Relaxed crystal structures

MnAuNbS4 (P4/nmm), relaxed in r2SCAN+rVV10:
{"group": "P4/nmm", "origin": 2, "cell": {"a": 4.399, "c": 13.828}, "sites": [["Mn", "2c", 0.25, 0.25, 0.2218], ["Au", "2a", 0.75, 0.25, 0], ["Nb", "2b", 0.75, 0.25, 0.5], ["S", "2c", 0.25, 0.25, 0.3948], ["S", "2c", 0.25, 0.25, 0.6025], ["S", "4f", 0.75, 0.25, 0.1662]]}

MnAuNbS4 (P3m1), relaxed in r2SCAN+rVV10:
{"group": "P3m1", "cell": {"a": 3.379, "c": 13.14}, "sites": [["Au", "1a", 0, 0, 0.5], ["S", "1a", 0, 0, 0.3246], ["Nb", "1b", "1/3", "2/3", 0.2072], ["S", "1a", 0, 0, 0.0934], ["S", "1a", 0, 0, 0.675], ["Mn", "1b", "1/3", "2/3", 0.7775], ["S", "1c", "2/3", "1/3", 0.8757]]}

MnAuNbS4 (P2/m), relaxed in r2SCAN+rVV10:
{"group": "P2/m", "cell": {"a": 6.338, "b": 3.456, "c": 8.401, "beta": 120.93}, "sites": [["Mn", "1a", 0, 0, 0], ["Nb", "1e", 0.5, 0.5, 0], ["Au", "1h", 0.5, 0.5, 0.5], ["S", "2n", 0.29, 0.5, 0.185], ["S", "2m", 0.7937, 0, 0.1972]]}

MnAuNbS4 (I222), relaxed in r2SCAN+rVV10:
{"group": "I222", "cell": {"a": 6.024, "b": 5.788, "c": 9.576}, "sites": [["Nb", "2a", 0, 0, 0], ["Mn", "2b", 0.5, 0, 0], ["Au", "2d", 0, 0.5, 0], ["S", "8k", 0.2364, 0.2205, 0.1356]]}

AuNbS2 (P63/mmc), no spin, relaxed in r2SCAN+rVV10:
{"group": "P6_3/mmc", "cell": {"a": 3.33, "c": 15.432}, "sites": [["Au", "2a", 0, 0, 0], ["Nb", "2c", "1/3", "2/3", 0.25], ["S", "4e", 0, 0, 0.15]]}

MnAuNbS4 (P3m1), relaxed in r2SCAN+rVV10:
{"group": "P3m1", "cell": {"a": 3.344, "c": 146.664}, "sites": [["S", "1a", 0, 0, 0], ["Nb", "1b", "1/3", "2/3", 0.0103], ["S", "1a", 0, 0, 0.0209], ["Au", "1a", 0, 0, 0.0366], ["S", "1a", 0, 0, 0.0524], ["Nb", "1c", "2/3", "1/3", 0.0629], ["S", "1a", 0, 0, 0.0734], ["Au", "1a", 0, 0, 0.0891], ["S", "1a", 0, 0, 0.1049], ["Nb", "1b", "1/3", "2/3", 0.1154], ["S", "1a", 0, 0, 0.1259], ["Au", "1a", 0, 0, 0.1417], ["S", "1a", 0, 0, 0.1574], ["Nb", "1c", "2/3", "1/3", 0.1679], ["S", "1a", 0, 0, 0.1784], ["Au", "1a", 0, 0, 0.1942], ["S", "1a", 0, 0, 0.21], ["Nb", "1b", "1/3", "2/3", 0.2204], ["S", "1a", 0, 0, 0.2309], ["Au", "1a", 0, 0, 0.2467], ["S", "1a", 0, 0, 0.2625], ["Nb", "1c", "2/3", "1/3", 0.273], ["S", "1a", 0, 0, 0.2835], ["Au", "1a", 0, 0, 0.2992], ["S", "1a", 0, 0, 0.315], ["Nb", "1b", "1/3", "2/3", 0.3255], ["S", "1a", 0, 0, 0.336], ["Au", "1a", 0, 0, 0.3518], ["S", "1a", 0, 0, 0.3675], ["Nb", "1c", "2/3", "1/3", 0.378], ["S", "1a", 0, 0, 0.3885], ["Au", "1a", 0, 0, 0.4043], ["S", "1a", 0, 0, 0.4201], ["Nb", "1b", "1/3", "2/3", 0.4305], ["S", "1a", 0, 0, 0.441], ["Au", "1a", 0, 0, 0.4568], ["S", "1a", 0, 0, 0.4726], ["Nb", "1c", "2/3", "1/3", 0.4831], ["S", "1a", 0, 0, 0.4936], ["Au", "1a", 0, 0, 0.5093], ["S", "1a", 0, 0, 0.5251], ["Nb", "1b", "1/3", "2/3", 0.5356], ["S", "1a", 0, 0, 0.5461], ["Au", "1a", 0, 0, 0.5619], ["S", "1a", 0, 0, 0.5776], ["Mn", "1b", "1/3", "2/3", 0.587], ["S", "1c", "2/3", "1/3", 0.596], ["S", "1a", 0, 0, 0.6161], ["Mn", "1b", "1/3", "2/3", 0.6251], ["S", "1c", "2/3", "1/3", 0.634], ["S", "1a", 0, 0, 0.6546], ["Mn", "1b", "1/3", "2/3", 0.6636], ["S", "1c", "2/3", "1/3", 0.6725], ["S", "1a", 0, 0, 0.6931], ["Mn", "1b", "1/3", "2/3", 0.7021], ["S", "1c", "2/3", "1/3", 0.711], ["S", "1a", 0, 0, 0.7317], ["Mn", "1b", "1/3", "2/3", 0.7406], ["S", "1c", "2/3", "1/3", 0.7496], ["S", "1a", 0, 0, 0.7702], ["Mn", "1b", "1/3", "2/3", 0.7791], ["S", "1c", "2/3", "1/3", 0.7881], ["S", "1a", 0, 0, 0.8087], ["Mn", "1b", "1/3", "2/3", 0.8177], ["S", "1c", "2/3", "1/3", 0.8266], ["S", "1a", 0, 0, 0.8472], ["Mn", "1b", "1/3", "2/3", 0.8562], ["S", "1c", "2/3", "1/3", 0.8651], ["S", "1a", 0, 0, 0.8858], ["Mn", "1b", "1/3", "2/3", 0.8947], ["S", "1c", "2/3", "1/3", 0.9037], ["S", "1a", 0, 0, 0.9243], ["Mn", "1b", "1/3", "2/3", 0.9333], ["S", "1c", "2/3", "1/3", 0.9422], ["S", "1a", 0, 0, 0.9627], ["Mn", "1b", "1/3", "2/3", 0.9717], ["S", "1c", "2/3", "1/3", 0.9806]]}

MnAuNbS4 (P-3m1), relaxed in r2SCAN+rVV10:
{"group": "P-3m1", "cell": {"a": 3.385, "c": 26.259}, "sites": [["Au", "1a", 0, 0, 0], ["S", "2c", 0, 0, 0.0877], ["Nb", "2d", "1/3", "2/3", 0.1462], ["S", "2c", 0, 0, 0.2032], ["S", "2d", "2/3", "1/3", 0.3112], ["Mn", "2d", "1/3", "2/3", 0.3605], ["S", "2c", 0, 0, 0.4122], ["Au", "1b", 0, 0, 0.5]]}

MnAuNbS4 (Cm), relaxed in r2SCAN+rVV10:
{"group": "Cm", "cell": {"a": 6.044, "b": 3.442, "c": 12.119, "beta": 95.36}, "sites": [["Mn", "2a", 0, 0, 0], ["Au", "2a", 0.4603, 0, 0.4147], ["Nb", "2a", 0.9257, 0, 0.7287], ["S", "2a", 0.2192, 0, 0.2572], ["S", "2a", 0.3579, 0, 0.1065], ["S", "2a", 0.5699, 0, 0.6039], ["S", "2a", 0.6175, 0, 0.8572]]}

AuNbS2 (R-3m), no spin, relaxed in r2SCAN+rVV10:
{"group": "R-3m", "cell": {"a": 3.309, "c": 23.427}, "sites": [["Au", "3a", 0, 0, 0], ["Nb", "3b", 0, 0, 0.5], ["S", "6c", 0, 0, 0.0994]]}

MnAuNbS4 (Imma), relaxed in r2SCAN+rVV10:
{"group": "Imma", "cell": {"a": 7.063, "b": 7.295, "c": 10.709}, "sites": [["Au", "4e", 0, 0.25, 0.1168], ["Mn", "4b", 0, 0, 0.5], ["Nb", "4d", 0.25, 0.25, 0.75], ["S", "8h", 0, 0.9867, 0.2552], ["S", "8i", 0.2714, 0.25, 0.9804]]}

MnAuNbS4 (P3m1), relaxed in HSE06+D3:
{"group": "P3m1", "cell": {"a": 3.339, "c": 12.938}, "sites": [["Au", "1a", 0, 0, 0.5], ["S", "1a", 0, 0, 0.3229], ["Nb", "1b", "1/3", "2/3", 0.2046], ["S", "1a", 0, 0, 0.0898], ["S", "1a", 0, 0, 0.6765], ["Mn", "1b", "1/3", "2/3", 0.782], ["S", "1c", "2/3", "1/3", 0.8843]]}

MnAuNbS4 (I222), relaxed in HSE06+D3:
{"group": "I222", "cell": {"a": 6.042, "b": 5.772, "c": 9.082}, "sites": [["Nb", "2a", 0, 0, 0], ["Mn", "2b", 0.5, 0, 0], ["Au", "2d", 0, 0.5, 0], ["S", "8k", 0.2321, 0.2205, 0.142]]}

MnAuNbS4 (P3m1), relaxed in r2SCAN+rVV10:
{"group": "P3m1", "cell": {"a": 3.355, "c": 39.768}, "sites": [["Mn", "1a", 0, 0, 0], ["Mn", "1a", 0, 0, 0.14], ["Mn", "1a", 0, 0, 0.2811], ["Au", "1b", "1/3", "2/3", 0.5204], ["Au", "1b", "1/3", "2/3", 0.7139], ["Au", "1b", "1/3", "2/3", 0.9075], ["Nb", "1a", 0, 0, 0.4234], ["Nb", "1a", 0, 0, 0.6171], ["Nb", "1a", 0, 0, 0.8107], ["S", "1b", "1/3", "2/3", 0.107], ["S", "1b", "1/3", "2/3", 0.2483], ["S", "1b", "1/3", "2/3", 0.3855], ["S", "1b", "1/3", "2/3", 0.4623], ["S", "1b", "1/3", "2/3", 0.5785], ["S", "1b", "1/3", "2/3", 0.6557], ["S", "1b", "1/3", "2/3", 0.7721], ["S", "1b", "1/3", "2/3", 0.8493], ["S", "1b", "1/3", "2/3", 0.9656], ["S", "1c", "2/3", "1/3", 0.033], ["S", "1c", "2/3", "1/3", 0.1728], ["S", "1c", "2/3", "1/3", 0.3139]]}
